Computed properties of Ti5Ge3Se (P63/mcm)

This crystal was modelled from Ti5Ge3O (P63/mcm; itself a constructed crystal) by replacing O by Se.

VASP relaxed the cell in r2SCAN, with PBE PAW potentials (Ti_sv, Ge_d, Se), a 520 eV cutoff, Gaussian smearing of 0.1 eV. That geometry also served for LDA (VASP). A copy was also relaxed with PBEsol (GPAW) and the machine-learned potential MACE-MPA-0.

Computing times, on virtual CPUs of a shared Intel Xeon server
Method | k-points | One run
r2SCAN (VASP) | 5×5×6 | not given
r2SCAN (GPAW) | 5×5×6 | 46 min on 8 CPUs
PBEsol (GPAW) | 5×5×6 | 6.1 min on 8 CPUs
LDA (VASP) | 5×5×6 | not given
MACE-MPA-0 | n/a | under 1 s on 1 CPU
One run is the wall time to compute the 18-atom cell from scratch, at fixed geometry with those k-points, plus any analysis of its bands, orbitals and charges, which differs between methods.

The density of states is a broadened average over interpolated bands, and can be 20% or more from the value at the Fermi level itself.

Property | Method and value
Formation energy (eV/atom) | r2SCAN gives −0.789, PBEsol gives −0.817, MACE-MPA-0 gives −0.718
Volume per atom (Å³) | r2SCAN gives 16.01, PBEsol gives 15.60, MACE-MPA-0 gives 16.16
Bulk modulus (GPa) | MACE-MPA-0 gives 155
Density of states within 0.4 eV of E_F (states/eV per atom) | r2SCAN gives 0.55, PBEsol gives 0.58, LDA gives 0.63

It has no band gap in r2SCAN, and the states at the Fermi level are mainly Ti d.

At 0 K, MACE-MPA-0 finds no imaginary vibration in a supercell of 36 atoms.

The crystal is hexagonal (P63/mcm). Its primitive cell in extended XYZ format, in Å:
18
Lattice="7.7509 0 0 -3.8754 6.7125 0 0 0 5.5405" pbc="T T T"
Se 0 0 0
Se 0 0 2.77
Ti 0 4.475 0
Ti 3.875 2.237 0
Ti 3.875 2.237 2.77
Ti 0 4.475 2.77
Ti 2.101 0 1.385
Ti 5.65 0 4.155
Ti 1.051 1.82 4.155
Ti 2.825 4.893 1.385
Ti -1.051 1.82 1.385
Ti -2.825 4.893 4.155
Ge 4.67 0 1.385
Ge 3.081 0 4.155
Ge 2.335 4.044 4.155
Ge 1.541 2.669 1.385
Ge -2.335 4.044 1.385
Ge -1.541 2.669 4.155